Relaxed point defects in Zr3Ir3SiP2 (Pnma)

Each is one defect in a periodic cell, named by the atoms that it adds and removes. Nearby atoms may have rearranged, and its site needn't be the most stable one. Unless it was free, the lattice is the bulk crystal's, which may come from another functional.

One interstitial H atom (HIr24P16Si8Zr24), relaxed in r2SCAN with the lattice free:
73
Lattice="0 -7.7302 0 0.002 19.3256 -7.3936 19.651 -19.3255 -0.0054" pbc="T T T"
Ir 2.33 10.597 -6.962
Ir 2.33 14.496 -6.962
Ir 15.38 -0.975 -6.893
Ir 8.849 2.884 -6.927
Ir 15.38 2.878 -6.893
Ir 8.849 6.749 -6.927
Si 17.852 -4.842 -6.495
P 11.344 -0.981 -6.485
Si 17.852 -0.985 -6.495
P 11.344 2.884 -6.485
P 4.789 6.749 -6.52
P 4.789 10.614 -6.52
Zr 13.23 -2.914 -6.056
Zr 13.226 0.951 -6.056
Zr 6.678 4.817 -6.106
Zr 6.686 8.682 -6.103
Zr 0.137 12.547 -6.055
Zr 0.134 8.682 -6.037
Zr 16.497 -10.644 -4.98
Zr 16.493 -6.779 -4.981
Zr 9.971 -2.914 -5.022
Zr 9.97 0.951 -5.021
Zr 3.406 4.817 -5.035
Zr 3.411 8.682 -5.033
P 14.603 -8.712 -4.563
P 14.603 -4.845 -4.563
Si 8.037 -0.982 -4.589
P 1.527 2.888 -4.604
Si 8.037 2.885 -4.589
P 1.527 6.746 -4.604
Ir 18.675 -12.577 -4.155
Ir 18.675 -8.711 -4.155
Ir 5.568 -0.979 -4.192
Ir 5.568 2.882 -4.192
Ir 12.162 -8.712 -4.145
Ir 12.162 -4.846 -4.145
Ir 14.058 -10.644 -3.198
Ir 14.057 -6.779 -3.204
Ir 7.46 -2.914 -3.245
Ir 0.961 0.951 -3.221
Ir 7.46 0.951 -3.244
Ir 0.967 4.817 -3.221
P 18.09 -14.509 -2.798
Si 11.59 -10.644 -2.798
P 18.092 -10.644 -2.795
Si 11.59 -6.779 -2.8
P 5.02 -2.914 -2.832
P 5.023 0.951 -2.823
Zr 16.212 -16.443 -2.357
Zr 16.212 -12.575 -2.357
Zr 9.654 -8.711 -2.366
Zr 9.654 -4.847 -2.366
Zr 3.127 -0.966 -2.423
Zr 3.127 2.869 -2.423
Zr 19.472 -20.291 -1.325
Zr 19.472 -16.458 -1.325
Zr 12.945 -16.44 -1.282
Zr 12.945 -12.578 -1.282
Zr 6.396 -8.709 -1.333
Zr 6.396 -4.848 -1.333
P 14.836 -18.374 -0.865
P 14.835 -14.509 -0.874
P 8.28 -10.644 -0.905
Si 1.768 -6.779 -0.889
P 8.28 -6.779 -0.903
Si 1.844 -2.914 -0.921
H 0.115 -2.914 -0.576
Ir 17.233 -22.239 -0.458
Ir 10.777 -14.509 -0.461
Ir 10.775 -10.644 -0.459
Ir 4.232 -6.779 -0.485
Ir 4.254 -2.914 -0.5
Ir 17.283 -18.374 -0.446
